Relaxed point defects in Ag2CaSnS4 (I-42m)

Each is one defect in a periodic cell, named by the atoms that it adds and removes. Nearby atoms may have rearranged, and its site needn't be the most stable one. Unless it was free, the lattice is the bulk crystal's, which may come from another functional.

In in place of one Sn atom (Ag12Ca6InS24Sn5, charge -1), relaxed in r2SCAN+rVV10:
48
Lattice="-9.2792 3.0931 -5.248 -3.0931 9.2792 5.248 3.0931 9.2792 -5.248" pbc="T T T"
Ca -6.153 12.428 -9.464
Ag -6.401 9.395 -7.932
S -4.903 13.659 -6.9
S -1.174 11.117 -6.666
S -7.81 10.987 -6.636
S -7.773 17.046 -6.303
Ca -3.177 9.3 -6.086
Sn -6.242 6.01 -5.311
In -6.146 12.223 -5.3
Sn -6.16 18.451 -5.209
Ca -9.137 9.417 -4.768
Ca -9.213 15.412 -4.523
S -4.537 4.676 -4.24
S -1.691 7.699 -4.244
S -4.517 10.777 -4.146
S -1.514 13.932 -3.969
S -4.567 17.195 -3.899
S -7.387 7.443 -3.738
S 1.166 11.154 -3.623
S -7.378 13.484 -3.545
S -7.309 19.751 -3.512
Ag -0.36 9.197 -2.753
Ag -2.965 6.071 -2.658
Ag -6.001 9.387 -2.708
Ag -2.936 12.154 -2.697
Ag -6.067 15.565 -2.701
Ag -5.909 3.329 -2.607
Ag -9.377 6.419 -2.581
Ag -9.522 12.551 -2.625
Ag -0.12 15.446 -2.45
S -8.202 16.596 -1.767
S -8.131 10.418 -1.702
S -4.227 14.176 -1.618
S -4.398 7.859 -1.43
S -1.499 4.663 -1.145
S -1.534 10.776 -1.081
S -11.013 13.872 -1.084
Ca -6.244 12.411 -0.923
S -1.44 17.073 -0.945
Ca -6.281 6.159 -0.349
Sn -3.147 9.35 -0.016
Sn -3.107 15.579 -0.026
Sn -3.056 3.279 0.065
S -4.738 10.846 1.02
S -1.941 14.084 1.442
S -1.892 7.927 1.46
Ag -3.317 12.2 2.639
Ag -5.804 9.334 2.785

In in place of one Sn atom (Ag12Ca6InS24Sn5, charge +1), relaxed in r2SCAN+rVV10:
48
Lattice="-9.2792 3.0931 -5.248 -3.0931 9.2792 5.248 3.0931 9.2792 -5.248" pbc="T T T"
Ca -6.197 12.349 -9.985
Ag -6.449 9.451 -7.909
Ag -6.134 15.575 -7.653
S -7.707 11.204 -6.697
S -1.168 11.27 -6.676
S -4.595 13.976 -6.417
Ca -3.136 9.351 -6.224
S -7.707 16.941 -6.136
Sn -6.281 6.043 -5.39
In -6.031 12.324 -5.267
Sn -6.217 18.524 -5.079
Ca -9.124 9.496 -5.036
Ca -3.087 15.517 -4.663
Ca -9.298 15.342 -4.405
S -4.584 4.714 -4.308
S -1.7 7.723 -4.306
S -4.538 10.676 -4.158
S -7.533 7.476 -3.93
S 1.379 11.101 -3.688
S -1.278 13.73 -3.69
S -7.407 13.44 -3.486
S -4.791 17.406 -3.453
S -7.403 19.967 -3.521
Ag -0.327 9.265 -2.853
Ag -5.967 9.151 -2.799
Ag -2.858 11.895 -2.78
Ag -3.108 6.187 -2.703
Ag -6.14 15.439 -2.606
Ag -5.968 3.531 -2.546
Ag -9.457 12.297 -2.531
Ag 0.124 15.351 -2.319
S -8.233 16.647 -1.853
S -4.151 14.124 -1.83
S -8.058 10.317 -1.573
S -10.959 13.945 -1.351
S -1.555 4.74 -1.275
S -4.539 7.734 -1.247
S -1.543 17.005 -1.24
S -1.511 10.665 -1.059
Ca -6.254 12.385 -0.935
Sn -3.169 15.575 -0.138
Sn -3.161 9.268 0.003
Sn -2.915 3.278 0.079
S -4.686 10.885 0.983
S -1.965 14.174 1.382
S -1.876 7.839 1.472
Ag -3.344 12.344 2.578
Ag -5.8 9.557 2.766
